Relaxed structures from a DFT study of these cases:
- MoOCl4 adsorbed on Cu2O(100) with 5.6 bridging OH per nm² (a model of copper's native oxide)
- the reaction MoOCl4 → MoOCl3* + Cl* on Cu2O(100) with 5.6 bridging OH per nm² (a model of copper's native oxide)
- the reaction O-H* + MoOCl4 → O-MoOCl3* + HCl on Cu2O(100) with 5.6 bridging OH per nm² (a model of copper's native oxide)

They can include metastable forms and reference structures, such as a clean host or a free molecule. Learned potentials proposed many of the starting structures, and made any amorphous part.

A slab (Cl4Cu64H16MoO41), relaxed in r2SCAN+rVV10 with the first 56 atoms held:
126
Lattice="11.9648 0 0 0 11.9648 0 0 0 27.5" pbc="T T F"
H 2.984 0.804 6.008
H 8.967 0.816 6.012
H 5.975 3.802 6.002
H 11.955 3.81 6.005
H 2.991 6.791 6.003
H 8.97 6.787 6
H -0.001 9.783 6.015
H 5.982 9.79 6.003
O 5.976 2.989 6.521
O 11.957 2.994 6.521
O 2.989 5.976 6.522
O 8.971 5.975 6.521
O 5.98 8.975 6.521
O 11.962 8.967 6.53
O 2.984 11.954 6.526
O 8.966 11.963 6.525
Cu 1.565 0.014 7.71
Cu 4.402 0.014 7.711
Cu 7.549 0.019 7.712
Cu 10.384 0.017 7.71
Cu 1.411 3.013 7.706
Cu 4.558 3.011 7.706
Cu 7.394 3.013 7.707
Cu 10.54 3.014 7.707
Cu 1.57 6.001 7.706
Cu 4.406 5.999 7.708
Cu 7.552 5.999 7.706
Cu 10.388 6.001 7.708
Cu 1.416 8.988 7.714
Cu 4.563 8.997 7.706
Cu 7.397 8.995 7.708
Cu 10.542 8.988 7.713
O 5.975 0.001 8.656
O 2.984 2.988 8.651
O 8.967 2.99 8.653
O 5.98 5.982 8.652
O 11.962 5.983 8.652
O 2.992 8.972 8.655
O 8.968 8.971 8.656
O 11.957 11.963 8.655
Cu 2.983 1.487 9.714
Cu 5.978 1.505 9.71
Cu 8.969 1.488 9.714
Cu 11.958 1.503 9.708
Cu 2.985 4.491 9.708
Cu 5.98 4.481 9.716
Cu 8.97 4.493 9.71
Cu 11.96 4.482 9.714
Cu 2.989 7.469 9.715
Cu 5.978 7.486 9.708
Cu 8.969 7.469 9.718
Cu 11.961 7.485 9.71
Cu 2.986 10.476 9.71
Cu 5.977 10.464 9.718
Cu 8.969 10.476 9.71
Cu 11.958 10.46 9.715
O 6.008 2.99 10.793
O 11.917 2.99 10.787
O 3.038 5.98 10.782
O 8.953 5.978 10.793
O 5.935 8.971 10.79
O 11.933 8.97 10.787
O 3.034 11.959 10.785
O 8.952 11.962 10.791
Cu 1.539 0.038 11.846
Cu 10.459 0.058 11.842
Cu 1.461 2.986 11.834
Cu 1.543 5.933 11.844
Cu 10.461 5.914 11.843
Cu 10.405 8.967 11.819
Cu 4.507 2.987 11.85
Cu 7.471 2.985 11.908
Cu 10.44 2.986 11.887
Cu 4.502 5.986 11.892
Cu 7.477 5.981 11.888
Cu 1.452 8.968 11.875
Cu 4.439 8.969 11.865
Cu 7.418 8.968 11.869
Cu 4.499 11.948 11.893
Cu 7.477 11.955 11.887
O 0.023 0.137 12.864
O 2.979 2.986 12.865
O 0.026 5.836 12.862
O 2.946 8.968 12.933
O 8.921 8.967 12.914
O 8.962 2.983 12.983
O 5.991 5.974 12.966
O 5.99 11.962 12.964
Cu 11.854 7.446 13.72
Cu 11.852 10.491 13.722
Cu 8.994 1.423 13.945
Cu 2.967 1.475 13.894
Cu 5.941 1.552 13.928
Cu 11.894 1.614 13.945
Cu 5.941 4.419 13.93
Cu 11.895 4.359 13.943
Cu 2.967 4.497 13.894
Cu 9.002 4.544 13.944
Cu 2.958 7.378 13.895
Cu 8.904 7.402 13.879
Cu 5.878 7.525 13.93
Cu 5.879 10.411 13.93
Cu 8.897 10.531 13.88
Cu 2.96 10.559 13.896
O 11.589 8.968 14.764
O 3.034 0.052 15.028
O 3.034 5.92 15.027
H 10.637 8.967 14.987
O 5.797 2.985 15.065
O 8.899 5.993 15.059
O 5.874 8.968 15.059
O 8.885 11.94 15.06
O 11.7 2.987 15.153
H 2.287 5.979 15.648
H 2.288 11.957 15.648
H 9.63 6.07 15.691
H 5.131 8.969 15.676
H 9.614 11.862 15.695
H 0.402 2.987 15.849
H 6.464 2.985 15.761
Cl 2.431 8.97 16.032
Cl 0.163 6.591 16.615
Cl 0.162 11.346 16.614
Mo 0.293 8.969 17.055
Cl 9.892 8.972 17.164
O 0.713 8.968 18.649

A slab (Cl4Cu64H16MoO41), relaxed in r2SCAN+rVV10 with the first 56 atoms held:
126
Lattice="11.9648 0 0 0 11.9648 0 0 0 27.5" pbc="T T F"
H 2.984 0.804 6.008
H 8.967 0.816 6.012
H 5.975 3.802 6.002
H 11.955 3.81 6.005
H 2.991 6.791 6.003
H 8.97 6.787 6
H -0.001 9.783 6.015
H 5.982 9.79 6.003
O 5.976 2.989 6.521
O 11.957 2.994 6.521
O 2.989 5.976 6.522
O 8.971 5.975 6.521
O 5.98 8.975 6.521
O 11.962 8.967 6.53
O 2.984 11.954 6.526
O 8.966 11.963 6.525
Cu 1.565 0.014 7.71
Cu 4.402 0.014 7.711
Cu 7.549 0.019 7.712
Cu 10.384 0.017 7.71
Cu 1.411 3.013 7.706
Cu 4.558 3.011 7.706
Cu 7.394 3.013 7.707
Cu 10.54 3.014 7.707
Cu 1.57 6.001 7.706
Cu 4.406 5.999 7.708
Cu 7.552 5.999 7.706
Cu 10.388 6.001 7.708
Cu 1.416 8.988 7.714
Cu 4.563 8.997 7.706
Cu 7.397 8.995 7.708
Cu 10.542 8.988 7.713
O 5.975 0.001 8.656
O 2.984 2.988 8.651
O 8.967 2.99 8.653
O 5.98 5.982 8.652
O 11.962 5.983 8.652
O 2.992 8.972 8.655
O 8.968 8.971 8.656
O 11.957 11.963 8.655
Cu 2.983 1.487 9.714
Cu 5.978 1.505 9.71
Cu 8.969 1.488 9.714
Cu 11.958 1.503 9.708
Cu 2.985 4.491 9.708
Cu 5.98 4.481 9.716
Cu 8.97 4.493 9.71
Cu 11.96 4.482 9.714
Cu 2.989 7.469 9.715
Cu 5.978 7.486 9.708
Cu 8.969 7.469 9.718
Cu 11.961 7.485 9.71
Cu 2.986 10.476 9.71
Cu 5.977 10.464 9.718
Cu 8.969 10.476 9.71
Cu 11.958 10.46 9.715
O 6 2.99 10.793
O 11.919 2.99 10.788
O 3.034 5.98 10.783
O 8.945 5.977 10.792
O 0.008 8.97 10.788
O 5.915 8.971 10.79
O 3.032 11.958 10.785
O 8.945 11.962 10.79
Cu 1.536 0.047 11.844
Cu 10.454 0.067 11.838
Cu 1.462 2.986 11.838
Cu 1.539 5.926 11.843
Cu 10.455 5.905 11.84
Cu 7.415 8.968 11.847
Cu 10.426 8.968 11.789
Cu 7.463 -0.001 11.879
Cu 4.501 2.987 11.855
Cu 7.464 2.986 11.908
Cu 10.438 2.987 11.885
Cu 4.491 5.987 11.9
Cu 7.463 5.972 11.88
Cu 1.48 8.967 11.899
Cu 4.439 8.968 11.891
Cu 4.49 11.947 11.901
O 0.018 0.155 12.858
O 2.977 2.986 12.876
O 0.02 5.819 12.857
O 8.934 8.967 12.872
O 5.981 0.004 12.966
O 8.958 2.985 12.98
O 5.981 5.966 12.967
O 2.965 8.968 12.979
Cu 11.836 7.438 13.697
Cu 11.832 10.502 13.699
Cu 8.867 7.399 13.839
Cu 8.863 10.535 13.839
Cu 8.964 1.422 13.937
Cu 2.934 1.477 13.908
Cu 5.918 1.555 13.933
Cu 5.917 4.414 13.935
Cu 11.879 4.351 13.95
Cu 2.927 4.494 13.909
Cu 8.971 4.548 13.937
Cu 2.923 7.384 13.945
Cu 5.952 7.523 13.929
Cu 5.951 10.412 13.929
Cu 2.934 10.553 13.943
Cu 11.879 1.622 13.95
O 11.526 8.969 14.716
H 10.565 8.967 14.894
O 8.843 6.005 15.041
O 8.833 11.93 15.042
O 2.971 0.061 15.051
O 5.761 2.985 15.074
O 2.958 5.91 15.052
O 5.845 8.967 15.053
O 11.667 2.987 15.166
H 2.214 0.005 15.657
H 2.2 5.965 15.657
H 9.576 6.093 15.671
H 6.533 8.968 15.73
H 9.564 11.842 15.674
H 6.426 2.985 15.772
H 0.366 2.987 15.866
Cl 2.306 8.965 16.056
Cl 0.022 6.588 16.584
Cl 0.033 11.351 16.579
Mo 0.161 8.97 17.011
Cl 9.734 8.975 17.049
O 0.52 8.97 18.62

A slab (Cl4Cu64H16MoO41), relaxed in r2SCAN+rVV10 with the first 56 atoms held:
126
Lattice="11.9648 0 0 0 11.9648 0 0 0 27.5" pbc="T T F"
H 2.984 0.804 6.008
H 8.967 0.816 6.012
H 5.975 3.802 6.002
H 11.955 3.81 6.005
H 2.991 6.791 6.003
H 8.97 6.787 6
H -0.001 9.783 6.015
H 5.982 9.79 6.003
O 5.976 2.989 6.521
O 11.957 2.994 6.521
O 2.989 5.976 6.522
O 8.971 5.975 6.521
O 5.98 8.975 6.521
O 11.962 8.967 6.53
O 2.984 11.954 6.526
O 8.966 11.963 6.525
Cu 1.565 0.014 7.71
Cu 4.402 0.014 7.711
Cu 7.549 0.019 7.712
Cu 10.384 0.017 7.71
Cu 1.411 3.013 7.706
Cu 4.558 3.011 7.706
Cu 7.394 3.013 7.707
Cu 10.54 3.014 7.707
Cu 1.57 6.001 7.706
Cu 4.406 5.999 7.708
Cu 7.552 5.999 7.706
Cu 10.388 6.001 7.708
Cu 1.416 8.988 7.714
Cu 4.563 8.997 7.706
Cu 7.397 8.995 7.708
Cu 10.542 8.988 7.713
O 5.975 0.001 8.656
O 2.984 2.988 8.651
O 8.967 2.99 8.653
O 5.98 5.982 8.652
O 11.962 5.983 8.652
O 2.992 8.972 8.655
O 8.968 8.971 8.656
O 11.957 11.963 8.655
Cu 2.983 1.487 9.714
Cu 5.978 1.505 9.71
Cu 8.969 1.488 9.714
Cu 11.958 1.503 9.708
Cu 2.985 4.491 9.708
Cu 5.98 4.481 9.716
Cu 8.97 4.493 9.71
Cu 11.96 4.482 9.714
Cu 2.989 7.469 9.715
Cu 5.978 7.486 9.708
Cu 8.969 7.469 9.718
Cu 11.961 7.485 9.71
Cu 2.986 10.476 9.71
Cu 5.977 10.464 9.718
Cu 8.969 10.476 9.71
Cu 11.958 10.46 9.715
O 0.003 2.99 10.786
O 5.957 2.993 10.788
O 3.028 5.977 10.788
O 8.979 5.977 10.79
O 0.002 8.969 10.794
O 5.94 8.969 10.787
O 2.929 11.962 10.788
O 9.008 11.962 10.789
Cu 4.435 0.013 11.836
Cu 7.49 0.009 11.823
Cu 10.469 2.925 11.845
Cu 10.497 5.987 11.831
Cu 10.46 9.017 11.848
Cu 1.483 2.993 11.874
Cu 4.475 3.004 11.874
Cu 7.446 2.956 11.86
Cu 1.539 5.991 11.858
Cu 4.521 5.987 11.864
Cu 7.499 5.985 11.883
Cu 1.476 8.964 11.891
Cu 4.463 8.961 11.885
Cu 7.429 8.996 11.862
Cu 1.468 11.933 11.904
Cu 10.472 11.942 11.905
O 5.967 0.038 12.843
O 8.962 2.852 12.888
O 2.979 2.989 12.938
O 0.034 6 12.899
O 6.006 5.995 12.943
O 8.944 9.075 12.887
O 2.97 8.98 12.957
O 11.956 11.915 12.994
Cu 0.009 4.43 13.846
Cu 9.043 4.444 13.781
Cu 9.061 7.464 13.761
Cu 2.98 1.434 13.908
Cu 8.834 1.366 13.949
Cu 5.929 1.546 13.882
Cu 11.942 1.524 13.923
Cu 5.939 4.406 13.906
Cu 3.036 4.545 13.901
Cu 3.031 7.423 13.919
Cu 11.941 7.545 13.892
Cu 5.942 7.594 13.897
Cu 2.983 10.539 13.919
Cu 5.927 10.483 13.86
Cu 8.843 10.573 13.943
Cu 11.853 10.373 13.975
O 9.248 5.954 14.845
O 5.801 2.951 15.038
O 11.788 3.004 14.987
O 3.001 5.977 15.049
O 5.814 9.072 15.006
O 2.9 0.009 15.065
H 10.179 5.935 15.141
O 11.894 8.929 15.098
O 8.594 11.951 15.138
H 6.55 9.034 15.64
H 3.631 0.008 15.696
H 6.524 3.004 15.688
H 3.746 5.978 15.665
H 11.132 8.845 15.692
H 0.405 3.039 15.755
H 9.227 11.96 15.866
Cl 6.353 6.069 16.035
Cl 8.682 8.407 16.575
Cl 8.493 3.688 16.794
Mo 8.455 6.048 17.126
Cl 10.809 5.989 17.34
O 7.978 6.164 18.7

A slab (Cl4Cu64H16MoO41), relaxed in r2SCAN+rVV10 with the first 56 atoms held:
126
Lattice="11.9648 0 0 0 11.9648 0 0 0 27.5" pbc="T T F"
H 2.984 0.804 6.008
H 8.967 0.816 6.012
H 5.975 3.802 6.002
H 11.955 3.81 6.005
H 2.991 6.791 6.003
H 8.97 6.787 6
H -0.001 9.783 6.015
H 5.982 9.79 6.003
O 5.976 2.989 6.521
O 11.957 2.994 6.521
O 2.989 5.976 6.522
O 8.971 5.975 6.521
O 5.98 8.975 6.521
O 11.962 8.967 6.53
O 2.984 11.954 6.526
O 8.966 11.963 6.525
Cu 1.565 0.014 7.71
Cu 4.402 0.014 7.711
Cu 7.549 0.019 7.712
Cu 10.384 0.017 7.71
Cu 1.411 3.013 7.706
Cu 4.558 3.011 7.706
Cu 7.394 3.013 7.707
Cu 10.54 3.014 7.707
Cu 1.57 6.001 7.706
Cu 4.406 5.999 7.708
Cu 7.552 5.999 7.706
Cu 10.388 6.001 7.708
Cu 1.416 8.988 7.714
Cu 4.563 8.997 7.706
Cu 7.397 8.995 7.708
Cu 10.542 8.988 7.713
O 5.975 0.001 8.656
O 2.984 2.988 8.651
O 8.967 2.99 8.653
O 5.98 5.982 8.652
O 11.962 5.983 8.652
O 2.992 8.972 8.655
O 8.968 8.971 8.656
O 11.957 11.963 8.655
Cu 2.983 1.487 9.714
Cu 5.978 1.505 9.71
Cu 8.969 1.488 9.714
Cu 11.958 1.503 9.708
Cu 2.985 4.491 9.708
Cu 5.98 4.481 9.716
Cu 8.97 4.493 9.71
Cu 11.96 4.482 9.714
Cu 2.989 7.469 9.715
Cu 5.978 7.486 9.708
Cu 8.969 7.469 9.718
Cu 11.961 7.485 9.71
Cu 2.986 10.476 9.71
Cu 5.977 10.464 9.718
Cu 8.969 10.476 9.71
Cu 11.958 10.46 9.715
O 6.011 2.989 10.786
O 11.915 2.986 10.78
O 3.031 5.979 10.786
O 8.917 5.979 10.79
O 5.986 8.972 10.794
O 11.912 8.972 10.787
O 2.998 11.962 10.791
O 9.001 11.961 10.793
Cu 1.455 3.032 11.827
Cu 4.504 3.058 11.824
Cu 1.512 5.936 11.817
Cu 10.419 5.921 11.842
Cu 1.443 8.948 11.85
Cu 4.471 8.942 11.841
Cu 7.477 2.971 11.889
Cu 10.447 2.967 11.885
Cu 4.495 5.995 11.903
Cu 7.457 5.999 11.904
Cu 7.459 8.963 11.895
Cu 10.438 8.968 11.884
Cu 1.531 11.936 11.902
Cu 4.497 11.945 11.858
Cu 7.511 11.949 11.867
Cu 10.494 11.942 11.874
O 2.983 3.125 12.839
O 11.955 5.856 12.839
O 2.955 8.898 12.875
O 6.006 11.948 12.914
O 0.023 11.963 12.942
O 8.962 2.965 12.963
O 5.981 6.006 12.993
O 8.953 8.938 12.962
Cu 3.03 1.546 13.744
Cu 11.949 7.394 13.819
Cu 2.988 10.499 13.805
Cu 8.995 1.401 13.914
Cu 5.964 1.543 13.876
Cu 11.945 1.579 13.898
Cu 0.004 4.368 13.905
Cu 5.934 4.437 13.931
Cu 8.944 4.521 13.926
Cu 2.9 4.604 13.914
Cu 2.889 7.373 13.905
Cu 8.959 7.376 13.919
Cu 5.912 10.396 13.891
Cu 11.956 10.387 13.917
Cu 9 10.491 13.929
Cu 5.831 7.559 13.953
O 3.22 0.087 14.887
O 11.856 8.832 14.92
O 5.752 2.967 15.015
H 4.168 0.052 15.136
O 11.858 2.983 15.093
O 8.854 5.949 15.076
O 2.684 5.983 15.101
O 5.82 9.002 15.076
O 8.946 11.935 15.058
H 0.617 8.867 15.569
H 5.014 9.079 15.618
H 0.629 2.919 15.721
H 9.578 5.95 15.714
H 9.692 11.94 15.674
H 6.342 2.934 15.776
H 3.33 6.002 15.817
Cl 0.192 11.58 16.213
Cl 2.774 9.532 16.341
O 2.15 1.782 16.732
Mo 2.413 0.144 16.934
Cl 4.723 0.148 17.371
Cl 1.915 11.652 19.101

A slab (Cl4Cu64H16MoO41), relaxed in r2SCAN+rVV10 with the first 56 atoms held:
126
Lattice="11.9648 0 0 0 11.9648 0 0 0 27.5" pbc="T T F"
H 2.984 0.804 6.008
H 8.967 0.816 6.012
H 5.975 3.802 6.002
H 11.955 3.81 6.005
H 2.991 6.791 6.003
H 8.97 6.787 6
H -0.001 9.783 6.015
H 5.982 9.79 6.003
O 5.976 2.989 6.521
O 11.957 2.994 6.521
O 2.989 5.976 6.522
O 8.971 5.975 6.521
O 5.98 8.975 6.521
O 11.962 8.967 6.53
O 2.984 11.954 6.526
O 8.966 11.963 6.525
Cu 1.565 0.014 7.71
Cu 4.402 0.014 7.711
Cu 7.549 0.019 7.712
Cu 10.384 0.017 7.71
Cu 1.411 3.013 7.706
Cu 4.558 3.011 7.706
Cu 7.394 3.013 7.707
Cu 10.54 3.014 7.707
Cu 1.57 6.001 7.706
Cu 4.406 5.999 7.708
Cu 7.552 5.999 7.706
Cu 10.388 6.001 7.708
Cu 1.416 8.988 7.714
Cu 4.563 8.997 7.706
Cu 7.397 8.995 7.708
Cu 10.542 8.988 7.713
O 5.975 0.001 8.656
O 2.984 2.988 8.651
O 8.967 2.99 8.653
O 5.98 5.982 8.652
O 11.962 5.983 8.652
O 2.992 8.972 8.655
O 8.968 8.971 8.656
O 11.957 11.963 8.655
Cu 2.983 1.487 9.714
Cu 5.978 1.505 9.71
Cu 8.969 1.488 9.714
Cu 11.958 1.503 9.708
Cu 2.985 4.491 9.708
Cu 5.98 4.481 9.716
Cu 8.97 4.493 9.71
Cu 11.96 4.482 9.714
Cu 2.989 7.469 9.715
Cu 5.978 7.486 9.708
Cu 8.969 7.469 9.718
Cu 11.961 7.485 9.71
Cu 2.986 10.476 9.71
Cu 5.977 10.464 9.718
Cu 8.969 10.476 9.71
Cu 11.958 10.46 9.715
O 6.046 2.991 10.781
O 11.928 2.986 10.778
O 2.988 5.976 10.781
O 8.855 5.978 10.791
O 0.046 8.972 10.791
O 5.989 8.972 10.795
O 3.017 11.962 10.789
O 8.966 11.962 10.803
Cu 1.504 0 11.826
Cu 1.482 3.006 11.81
Cu 4.542 3.061 11.819
Cu 1.454 5.926 11.796
Cu 10.365 5.921 11.832
Cu 7.499 8.965 11.85
Cu 10.51 8.974 11.847
Cu 4.55 11.96 11.798
Cu 7.523 2.96 11.867
Cu 10.451 2.963 11.868
Cu 4.433 6.035 11.916
Cu 7.388 6.042 11.912
Cu 4.501 8.919 11.877
Cu 1.512 8.967 11.908
Cu 7.483 11.929 11.904
Cu 10.48 11.924 11.864
O 3.015 3.097 12.819
O 11.903 5.857 12.832
O 3.018 8.863 12.946
O 9.01 8.947 12.899
O 0.038 11.909 12.912
O 8.985 2.953 12.967
O 5.9 6.108 13.014
O 5.966 11.882 12.967
Cu 3.092 1.463 13.629
Cu 2.66 7.255 13.819
Cu 11.817 7.401 13.817
Cu 9.041 1.391 13.927
Cu 6.194 1.513 13.859
Cu 11.908 1.522 13.857
Cu 11.869 4.338 13.864
Cu 6.137 4.518 13.884
Cu 8.98 4.519 13.924
Cu 2.742 4.553 13.887
Cu 8.99 7.39 13.883
Cu 6.289 10.347 13.934
Cu 11.827 10.355 13.903
Cu 9.091 10.485 13.906
Cu 6.239 7.623 13.997
Cu 3.609 9.386 14.628
H 4.247 11.76 14.705
O 3.287 11.937 14.713
O 6.455 3.022 14.88
O 11.591 8.829 14.937
O 11.76 2.93 15.036
O 2.332 5.904 15.058
O 8.898 5.968 15.054
O 6.716 9 15.122
O 9.061 11.914 15.066
H 0.534 2.899 15.664
H 5.947 2.927 15.698
H 9.614 5.975 15.701
H 0.247 8.856 15.677
H 9.813 11.932 15.673
H 2.933 5.973 15.809
H 6.119 9.078 15.884
Cl 0.745 11.352 16.254
O 2.189 2.075 16.477
Mo 2.786 0.524 16.648
Cl 3.891 9.73 16.692
Cl 5.091 0.976 16.832
Cl 2.65 0.112 18.892

A slab (Cl4Cu64H16MoO41), relaxed in r2SCAN+rVV10 with the first 56 atoms held:
126
Lattice="11.9648 0 0 0 11.9648 0 0 0 27.5" pbc="T T F"
H 2.984 0.804 6.008
H 8.967 0.816 6.012
H 5.975 3.802 6.002
H 11.955 3.81 6.005
H 2.991 6.791 6.003
H 8.97 6.787 6
H -0.001 9.783 6.015
H 5.982 9.79 6.003
O 5.976 2.989 6.521
O 11.957 2.994 6.521
O 2.989 5.976 6.522
O 8.971 5.975 6.521
O 5.98 8.975 6.521
O 11.962 8.967 6.53
O 2.984 11.954 6.526
O 8.966 11.963 6.525
Cu 1.565 0.014 7.71
Cu 4.402 0.014 7.711
Cu 7.549 0.019 7.712
Cu 10.384 0.017 7.71
Cu 1.411 3.013 7.706
Cu 4.558 3.011 7.706
Cu 7.394 3.013 7.707
Cu 10.54 3.014 7.707
Cu 1.57 6.001 7.706
Cu 4.406 5.999 7.708
Cu 7.552 5.999 7.706
Cu 10.388 6.001 7.708
Cu 1.416 8.988 7.714
Cu 4.563 8.997 7.706
Cu 7.397 8.995 7.708
Cu 10.542 8.988 7.713
O 5.975 0.001 8.656
O 2.984 2.988 8.651
O 8.967 2.99 8.653
O 5.98 5.982 8.652
O 11.962 5.983 8.652
O 2.992 8.972 8.655
O 8.968 8.971 8.656
O 11.957 11.963 8.655
Cu 2.983 1.487 9.714
Cu 5.978 1.505 9.71
Cu 8.969 1.488 9.714
Cu 11.958 1.503 9.708
Cu 2.985 4.491 9.708
Cu 5.98 4.481 9.716
Cu 8.97 4.493 9.71
Cu 11.96 4.482 9.714
Cu 2.989 7.469 9.715
Cu 5.978 7.486 9.708
Cu 8.969 7.469 9.718
Cu 11.961 7.485 9.71
Cu 2.986 10.476 9.71
Cu 5.977 10.464 9.718
Cu 8.969 10.476 9.71
Cu 11.958 10.46 9.715
O 5.97 2.99 10.792
O 11.943 2.992 10.786
O 2.985 5.977 10.789
O 9.008 5.978 10.79
O 5.971 8.97 10.791
O 11.94 8.968 10.79
O 3.023 11.962 10.788
O 8.935 11.962 10.786
Cu 4.493 5.976 11.843
Cu 7.511 5.976 11.848
Cu 1.514 11.959 11.83
Cu 10.437 11.959 11.838
Cu 4.471 2.947 11.855
Cu 1.459 2.969 11.872
Cu 7.455 2.988 11.874
Cu 10.458 2.998 11.87
Cu 1.51 5.977 11.888
Cu 10.5 5.976 11.868
Cu 1.458 8.983 11.875
Cu 4.472 9.008 11.855
Cu 7.455 8.965 11.875
Cu 10.455 8.955 11.875
Cu 4.488 11.959 11.902
Cu 7.464 11.959 11.885
O 2.97 2.897 12.911
O 8.958 2.976 12.931
O 0.018 5.976 12.947
O 6.006 5.978 12.892
O 8.955 8.974 12.936
O 2.971 9.055 12.91
O 11.961 11.958 12.856
O 5.985 11.958 12.971
Cu 3.058 4.48 13.827
Cu 3.059 7.472 13.825
Cu 2.854 1.388 13.944
Cu 8.943 1.42 13.901
Cu 11.882 1.511 13.875
Cu 5.946 1.552 13.927
Cu 5.958 4.422 13.863
Cu 11.876 4.381 13.902
Cu 8.976 4.538 13.89
Cu 8.974 7.412 13.893
Cu 5.957 7.532 13.863
Cu 11.88 7.57 13.904
Cu 5.943 10.402 13.928
Cu 11.885 10.442 13.876
Cu 8.942 10.533 13.902
Cu 2.856 10.564 13.943
O 3.212 5.977 14.924
O 11.707 2.916 15.021
O 5.777 3.009 15.022
O 8.903 5.974 15.036
O 5.773 8.944 15.023
O 11.713 9.036 15.022
O 2.618 11.958 15.117
O 8.855 11.959 15.065
H 4.124 5.976 15.272
H 0.457 2.971 15.682
H 9.644 5.974 15.657
H 0.463 8.982 15.682
H 9.601 11.959 15.677
H 6.386 3.042 15.768
H 6.38 8.911 15.771
H 3.248 11.958 15.848
Cl 0.232 5.978 16.04
Cl 2.429 3.63 16.743
Cl 2.431 8.324 16.746
Mo 2.299 5.977 17.193
Cl 4.639 5.974 17.505
O 1.769 5.976 18.754

A slab (Cl4Cu64H16MoO41), relaxed in r2SCAN+rVV10 with the first 56 atoms held:
126
Lattice="11.9648 0 0 0 11.9648 0 0 0 27.5" pbc="T T F"
H 2.984 0.804 6.008
H 8.967 0.816 6.012
H 5.975 3.802 6.002
H 11.955 3.81 6.005
H 2.991 6.791 6.003
H 8.97 6.787 6
H -0.001 9.783 6.015
H 5.982 9.79 6.003
O 5.976 2.989 6.521
O 11.957 2.994 6.521
O 2.989 5.976 6.522
O 8.971 5.975 6.521
O 5.98 8.975 6.521
O 11.962 8.967 6.53
O 2.984 11.954 6.526
O 8.966 11.963 6.525
Cu 1.565 0.014 7.71
Cu 4.402 0.014 7.711
Cu 7.549 0.019 7.712
Cu 10.384 0.017 7.71
Cu 1.411 3.013 7.706
Cu 4.558 3.011 7.706
Cu 7.394 3.013 7.707
Cu 10.54 3.014 7.707
Cu 1.57 6.001 7.706
Cu 4.406 5.999 7.708
Cu 7.552 5.999 7.706
Cu 10.388 6.001 7.708
Cu 1.416 8.988 7.714
Cu 4.563 8.997 7.706
Cu 7.397 8.995 7.708
Cu 10.542 8.988 7.713
O 5.975 0.001 8.656
O 2.984 2.988 8.651
O 8.967 2.99 8.653
O 5.98 5.982 8.652
O 11.962 5.983 8.652
O 2.992 8.972 8.655
O 8.968 8.971 8.656
O 11.957 11.963 8.655
Cu 2.983 1.487 9.714
Cu 5.978 1.505 9.71
Cu 8.969 1.488 9.714
Cu 11.958 1.503 9.708
Cu 2.985 4.491 9.708
Cu 5.98 4.481 9.716
Cu 8.97 4.493 9.71
Cu 11.96 4.482 9.714
Cu 2.989 7.469 9.715
Cu 5.978 7.486 9.708
Cu 8.969 7.469 9.718
Cu 11.961 7.485 9.71
Cu 2.986 10.476 9.71
Cu 5.977 10.464 9.718
Cu 8.969 10.476 9.71
Cu 11.958 10.46 9.715
O 5.977 2.99 10.794
O 11.932 2.99 10.788
O 3.034 5.979 10.782
O 8.946 5.978 10.793
O 5.939 8.971 10.791
O 11.953 8.97 10.787
O 3.031 11.959 10.784
O 8.946 11.962 10.791
Cu 1.532 0.058 11.838
Cu 10.453 0.067 11.841
Cu 1.535 5.911 11.836
Cu 10.455 5.904 11.841
Cu 10.416 8.968 11.799
Cu 7.462 -0.001 11.877
Cu 1.468 2.986 11.851
Cu 4.487 2.986 11.871
Cu 7.452 2.986 11.891
Cu 10.441 2.986 11.869
Cu 4.492 5.983 11.896
Cu 7.462 5.97 11.879
Cu 1.471 8.968 11.879
Cu 4.453 8.967 11.875
Cu 7.43 8.968 11.862
Cu 4.492 11.95 11.895
O 0.017 0.163 12.859
O 2.972 2.985 12.908
O 0.02 5.808 12.858
O 2.965 8.966 12.943
O 8.941 8.967 12.904
O 5.981 0.003 12.965
O 8.952 2.986 12.951
O 5.981 5.966 12.966
Cu 11.871 7.425 13.704
Cu 11.869 10.51 13.703
Cu 8.94 1.434 13.924
Cu 2.91 1.463 13.921
Cu 5.924 1.555 13.932
Cu 11.855 1.629 13.95
Cu 11.857 4.343 13.949
Cu 5.924 4.414 13.934
Cu 2.911 4.506 13.921
Cu 8.938 4.537 13.925
Cu 2.928 7.402 13.919
Cu 8.846 7.392 13.861
Cu 5.971 7.521 13.933
Cu 5.97 10.413 13.932
Cu 2.929 10.53 13.918
Cu 8.848 10.543 13.859
O 11.54 8.967 14.699
H 10.569 8.967 14.814
O 2.955 0.027 15.039
O 2.955 5.941 15.041
O 8.804 5.98 15.043
O 8.804 11.954 15.04
O 5.771 2.984 15.073
O 5.881 8.967 15.055
O 11.614 2.987 15.169
H 2.213 6.013 15.662
H 9.535 6.064 15.676
H 6.574 8.967 15.727
H 2.214 11.919 15.661
H 9.534 11.87 15.676
H 6.44 2.983 15.767
H 0.299 2.986 15.881
Cl 2.228 8.967 16.273
Cl 11.899 6.587 16.584
Cl 11.898 11.346 16.586
Cl 9.553 8.966 16.85
Mo 11.955 8.967 17.032
O 0.161 8.965 18.673
